Relaxed surfaces of OsIr2ZnGa2Ge2 (Pnn2)

Miller indices refer to the conventional cell with roughly a = 5.8 Å, b = 5.8 Å, c = 14.2 Å. A slab's termination, or an adsorbate's site, needn't be the most stable one. Unless it was free, the lattice is the bulk crystal's, which may come from another functional.

A (103) slab (24 Ga, 24 Ge, 24 Ir, 12 Os and 12 Zn atoms), relaxed in r2SCAN with the first 40 atoms held:
96
Lattice="5.8238 0 0 0 22.4879 0 0 0 25.3498" pbc="T T F"
Ge 1.499 8.603 10.428
Ge 1.413 19.846 10.428
Ga 3.833 1.619 10.819
Ga 4.903 12.863 10.819
Ga 0.89 5.596 10.86
Ga 2.022 16.84 10.86
Ge 3.829 10.3 11.11
Ge 4.906 21.544 11.11
Zn 1.874 3.227 11.207
Zn 1.038 14.471 11.207
Ge 4.324 7.226 11.549
Ge 4.411 18.47 11.549
Ga 1.991 0.009 12.13
Ga 0.921 11.253 12.13
Ir 0 1.407 12.203
Ir 2.912 12.651 12.203
Os 0 8.983 12.301
Os 2.912 20.227 12.301
Ga 4.934 3.751 12.362
Ga 3.802 14.995 12.362
Os 2.912 5.371 12.468
Os 0 16.615 12.468
Ir 2.912 2.279 13.274
Ir 0 6.02 13.265
Ge 1.994 7.55 13.35
Ir 2.912 9.782 13.283
Ir 0 13.523 13.274
Ir 2.912 17.264 13.265
Ge 0.918 18.794 13.35
Ir 0 21.026 13.283
Zn 3.95 0.063 13.783
Zn 4.786 11.307 13.783
Ge 1.499 4.095 14.098
Ge 1.413 15.339 14.098
Ga 0.89 1.088 14.53
Ga 4.903 8.355 14.49
Ga 2.022 12.332 14.53
Ga 3.833 19.599 14.49
Ge 3.829 5.793 14.78
Ge 4.906 17.037 14.78
Ga 1.708 0.105 7.433
Ga 1.204 11.349 7.433
Ge 4.522 4 7.661
Ge 4.213 15.244 7.661
Zn 1.358 7.913 7.811
Zn 1.554 19.157 7.811
Ge 4.442 0.418 7.994
Ge 4.294 11.662 7.994
Ga 1.79 4.434 8.374
Ga 4.58 8.15 8.399
Ga 1.122 15.678 8.374
Ga 4.156 19.394 8.399
Os 2.915 2.157 8.571
Ir 5.698 5.936 8.631
Os 5.821 13.401 8.571
Ir 3.038 17.18 8.631
Os 2.832 9.904 8.734
Os 0.08 21.148 8.734
Ir 2.819 6.792 9.595
Ir 0.093 18.036 9.595
Ir 5.761 3.075 9.654
Ir 2.975 14.319 9.654
Ge 0.911 0.868 9.805
Ir 0.006 10.6 9.75
Ge 2.001 12.112 9.805
Ir 2.906 21.844 9.75
Zn 3.859 4.605 10.139
Zn 4.877 15.849 10.139
Zn 1.037 9.953 14.824
Zn 1.875 21.197 14.824
Ge 4.378 2.672 15.124
Ge 4.358 13.916 15.124
Ir 2.853 8.106 15.763
Ir 0.059 19.35 15.763
Os 0.001 4.464 15.996
Os 2.911 15.708 15.996
Os 2.891 0.869 16.148
Os 0.021 12.113 16.148
Ga 3.868 10.429 16.17
Ga 4.867 21.673 16.17
Ga 0.923 6.757 16.518
Ga 1.989 18.001 16.518
Ir 5.809 1.449 16.822
Ir 2.831 5.178 16.847
Ir 5.779 9.022 16.835
Ir 2.926 12.693 16.822
Ir 0.081 16.422 16.847
Ir 2.957 20.266 16.835
Ge 1.841 2.999 16.89
Ge 1.071 14.242 16.89
Zn 4.4 7.012 17.464
Ge 1.551 10.689 17.496
Zn 4.336 18.256 17.464
Ge 1.361 21.933 17.496
Ga 4.358 3.332 17.738
Ga 4.378 14.576 17.738

A (103) slab (24 Ga, 24 Ge, 24 Ir, 12 Os and 12 Zn atoms), relaxed in r2SCAN with the first 38 atoms held:
96
Lattice="5.8238 0 0 0 22.4879 0 0 0 24.9991" pbc="T T F"
Ge 1.413 1.866 10.469
Ge 1.499 13.11 10.469
Ga 3.833 6.126 10.86
Ga 0.89 10.103 10.901
Ga 4.903 17.37 10.86
Ga 2.022 21.347 10.901
Ge 4.906 3.564 11.151
Zn 1.874 7.734 11.248
Ge 3.829 14.808 11.151
Zn 1.038 18.978 11.248
Ge 4.411 0.489 11.59
Ge 4.324 11.733 11.59
Ga 1.991 4.517 12.171
Ir 0 5.914 12.243
Ga 0.921 15.761 12.171
Ir 2.912 17.158 12.243
Os 2.912 2.246 12.342
Os 0 13.49 12.342
Ga 4.934 8.258 12.403
Ga 3.802 19.502 12.403
Os 2.912 9.878 12.509
Os 0 21.122 12.509
Ir 0 3.046 13.324
Ir 2.912 6.786 13.315
Ir 0 10.527 13.306
Ir 2.912 14.29 13.324
Ir 0 18.03 13.315
Ir 2.912 21.771 13.306
Ge 0.918 0.813 13.391
Ge 1.994 12.057 13.391
Zn 3.95 4.57 13.824
Zn 4.786 15.814 13.824
Ge 1.499 8.603 14.139
Ge 1.413 19.846 14.139
Ga 3.833 1.619 14.53
Ga 4.903 12.863 14.53
Ga 0.89 5.596 14.571
Ga 2.022 16.84 14.571
Ga 3.53 10.898 6.974
Ga 5.206 22.142 6.974
Ga 1.687 4.61 7.467
Ga 1.225 15.854 7.467
Zn 1.447 1.093 7.691
Ge 4.575 8.375 7.7
Zn 1.465 12.337 7.691
Ge 4.161 19.619 7.7
Ge 4.443 4.884 7.985
Ge 4.292 16.128 7.985
Ga 1.78 8.924 8.412
Ga 1.132 20.168 8.412
Os 2.926 6.626 8.578
Ir 5.657 10.445 8.618
Os 5.81 17.87 8.578
Ir 3.078 21.689 8.618
Ga 3.935 1.566 8.682
Ga 4.8 12.81 8.682
Os 0.084 3.162 8.774
Os 2.828 14.406 8.774
Ir 0.074 0.058 9.639
Ir 2.838 11.302 9.639
Ir 2.923 3.816 9.747
Ir 5.783 7.574 9.678
Ir 5.813 15.06 9.747
Ir 2.953 18.818 9.678
Ge 0.911 5.353 9.865
Ge 2.001 16.597 9.865
Zn 3.866 9.097 10.185
Zn 4.869 20.341 10.185
Zn 1.889 3.181 14.848
Ge 3.896 10.376 14.756
Zn 1.023 14.425 14.848
Ge 4.839 21.62 14.756
Ge 4.052 7.331 15.556
Ge 4.684 18.575 15.556
Ir 0.024 1.372 15.867
Ir 2.888 12.616 15.867
Os 0.002 8.911 16.032
Os 2.91 20.155 16.032
Os 2.837 5.267 16.225
Os 0.075 16.511 16.225
Ga 4.758 3.61 16.354
Ga 0.987 11.143 16.447
Ga 3.978 14.854 16.354
Ga 1.925 22.387 16.447
Ir 2.794 9.464 16.598
Ir 0.118 20.708 16.598
Ir 5.722 5.856 16.741
Ir 3.014 17.1 16.741
Ir 2.921 2.105 16.858
Ir 5.815 13.349 16.858
Ge 1.706 7.385 17.074
Ge 1.206 18.629 17.074
Ge 1.26 3.768 17.389
Zn 4.446 11.201 17.367
Ge 1.651 15.011 17.389
Zn 4.289 22.445 17.367

A (013) slab (24 Ga, 24 Ge, 24 Ir, 12 Os and 12 Zn atoms), relaxed in r2SCAN with the first 38 atoms held:
96
Lattice="5.8128 0 0 0 22.5135 0 0 0 25.361" pbc="T T F"
Ge 1.133 8.409 10.636
Ge 1.774 19.666 10.636
Zn 3.773 4.348 10.825
Zn 4.946 15.604 10.825
Ge 2.019 11.227 10.863
Ge 0.888 22.484 10.863
Ga 4.775 6.698 11.039
Ga 3.944 17.955 11.039
Ga 1.717 2.81 11.156
Ga 1.19 14.067 11.156
Ge 4.68 9.833 11.793
Ge 4.039 21.09 11.793
Zn 2.04 5.959 12.135
Zn 0.866 17.216 12.135
Ir 2.906 0.775 12.25
Ir 0 4.52 12.259
Ir 2.906 8.265 12.268
Ir 0 12.032 12.25
Ir 2.906 15.777 12.259
Ir 0 19.522 12.268
Ge 4.925 2.298 12.754
Ge 3.794 13.554 12.754
Ir 0 7.651 13.024
Ir 2.906 18.908 13.024
Os 0 0.066 13.122
Os 2.906 11.323 13.122
Os 2.906 3.683 13.289
Os 0 14.94 13.289
Ga 1.038 9.788 13.551
Ga 1.869 21.045 13.551
Ga 4.096 5.949 13.707
Ga 4.623 17.206 13.707
Ge 1.774 1.672 14.309
Ge 1.133 12.929 14.309
Ge 0.888 4.49 14.536
Zn 3.773 8.867 14.498
Ge 2.019 15.747 14.536
Zn 4.946 20.124 14.498
Ge 1.827 5.804 7.361
Ge 1.079 17.06 7.361
Ga 4.367 1.859 7.541
Ga 4.353 13.116 7.541
Ga 1.491 9.377 7.899
Ga 1.416 20.634 7.899
Zn 1.798 1.514 8.266
Ge 4.773 5.207 8.275
Zn 1.108 12.771 8.266
Ge 3.946 16.464 8.275
Ir 2.846 3.766 8.564
Ir 0.06 15.023 8.564
Ir 5.696 0.019 8.65
Ir 0.084 7.378 8.683
Ir 3.023 11.275 8.65
Ir 2.822 18.634 8.683
Ge 3.956 9.008 8.846
Ge 4.763 20.265 8.846
Ir 5.759 3.086 9.348
Ir 2.96 14.342 9.348
Os 2.957 6.835 9.362
Os 5.762 18.092 9.362
Os 0.002 10.421 9.639
Os 2.905 21.678 9.639
Ga 1.091 5.208 9.921
Ga 1.815 16.465 9.921
Ga 4.056 1.406 10.104
Ga 4.663 12.662 10.104
Ga 4.754 11.197 14.703
Ga 3.966 22.454 14.703
Ga 1.701 7.378 14.797
Ga 1.205 18.635 14.797
Ge 4.047 3.14 15.444
Ge 4.673 14.397 15.444
Ir 2.899 5.333 15.806
Ir 0.008 16.59 15.806
Ir 5.754 8.945 15.945
Ir 2.965 20.201 15.945
Ir 0.017 1.491 16.003
Ir 2.889 12.748 16.003
Ir 2.955 1.105 16.579
Ge 4.778 6.774 16.552
Ir 5.765 12.362 16.579
Ge 3.941 18.03 16.552
Os 5.801 4.551 16.771
Os 2.902 8.237 16.843
Zn 1.7 10.538 16.762
Os 2.919 15.808 16.771
Os 0.004 19.494 16.843
Zn 1.206 21.795 16.762
Ga 4.164 10.487 17.202
Ga 4.555 21.744 17.202
Ga 1.623 2.91 17.491
Ge 1.432 6.454 17.52
Ga 1.283 14.167 17.491
Ge 1.475 17.711 17.52
Zn 4.392 2.729 17.964
Zn 4.327 13.985 17.964

A (012) slab (24 Ga, 24 Ge, 24 Ir, 12 Os and 12 Zn atoms), relaxed in r2SCAN with the first 40 atoms held:
96
Lattice="5.8128 0 0 0 18.365 0 0 0 28.674" pbc="T T F"
Ir 2.906 7.481 11.629
Ge 1.133 1.366 11.693
Ir 2.906 11.928 11.748
Ga 4.775 17.973 11.746
Ga 4.623 5.677 11.959
Ge 2.019 4.081 12.479
Os 0 11.059 12.46
Ge 4.925 13.319 12.546
Ir 0 15.596 12.505
Ga 1.869 9.47 12.573
Zn 2.04 17.03 12.671
Ge 4.68 2.529 13.111
Ir 2.906 0.898 13.263
Ga 1.19 6.805 13.334
Zn 4.946 8.378 13.317
Os 2.906 14.569 13.347
Ir 0 0.145 13.88
Ge 1.774 12.395 13.944
Ir 0 4.592 13.999
Ga 3.944 10.638 13.997
Ga 4.096 16.706 14.21
Os 2.906 3.724 14.711
Ge 0.888 15.111 14.73
Ga 1.038 2.134 14.824
Ge 3.794 5.983 14.797
Ir 2.906 8.26 14.757
Zn 0.866 9.695 14.922
Ge 4.039 13.559 15.363
Ir 0 11.927 15.514
Zn 3.773 1.042 15.568
Os 0 7.234 15.598
Ga 1.717 17.834 15.586
Ir 2.906 11.175 16.132
Ga 4.775 3.302 16.248
Ge 1.133 5.059 16.195
Ir 2.906 15.621 16.25
Ga 4.623 9.37 16.461
Ir 0 0.924 17.008
Ge 2.019 7.775 16.981
Os 0 14.753 16.963
Ga 4.24 13.874 7.439
Ge 1.807 17.863 7.965
Ge 4.876 9.553 8.095
Zn 1.783 13.328 8.111
Ga 1.756 5.426 8.153
Os 0.118 7.319 8.204
Ir 5.599 11.87 8.179
Ir 2.789 15.619 8.697
Zn 5.126 4.809 8.82
Ge 4.719 17.08 8.766
Os 2.913 10.885 8.868
Ga 1.314 2.863 8.964
Ge 1.773 8.714 9.276
Ir 5.724 14.804 9.314
Ga 3.889 6.927 9.432
Ir 0.058 0.756 9.572
Ga 4.098 12.947 9.835
Ge 3.88 2.251 10.139
Os 2.923 0.045 10.154
Ir 2.968 4.505 10.226
Ge 0.858 11.186 10.2
Ga 1.079 16.711 10.36
Zn 0.962 6.051 10.555
Ge 3.983 9.829 10.841
Ir 0.041 8.322 11.021
Zn 3.747 15.645 11.022
Os 5.809 3.555 11.084
Ga 1.578 14.043 11.085
Ge 4.901 17.001 17.214
Ga 1.783 13.099 17.285
Zn 2.068 2.37 17.37
Ge 4.718 6.245 17.712
Ir 2.878 4.711 17.809
Ga 1.15 10.522 17.751
Zn 4.932 12.161 17.791
Os 2.862 18.232 17.813
Ir 5.751 3.934 18.407
Ir 5.804 8.341 18.425
Ge 1.789 16.003 18.4
Ga 3.941 14.327 18.456
Ga 4.463 1.714 18.821
Os 2.936 7.458 19.142
Ga 1.121 5.864 19.328
Ir 2.921 11.874 19.255
Ge 0.86 18.289 19.339
Ge 3.96 9.651 19.414
Ir 5.736 15.798 19.88
Zn 3.708 3.721 20.01
Os 5.809 11.066 19.951
Ge 3.759 17.28 20.085
Ga 1.217 2.973 20.194
Ge 1.506 9.211 20.246
Zn 1.108 13.35 20.317
Ir 2.766 1.146 20.415
Ir 2.873 15.077 20.432
Ga 4.477 13.158 20.781
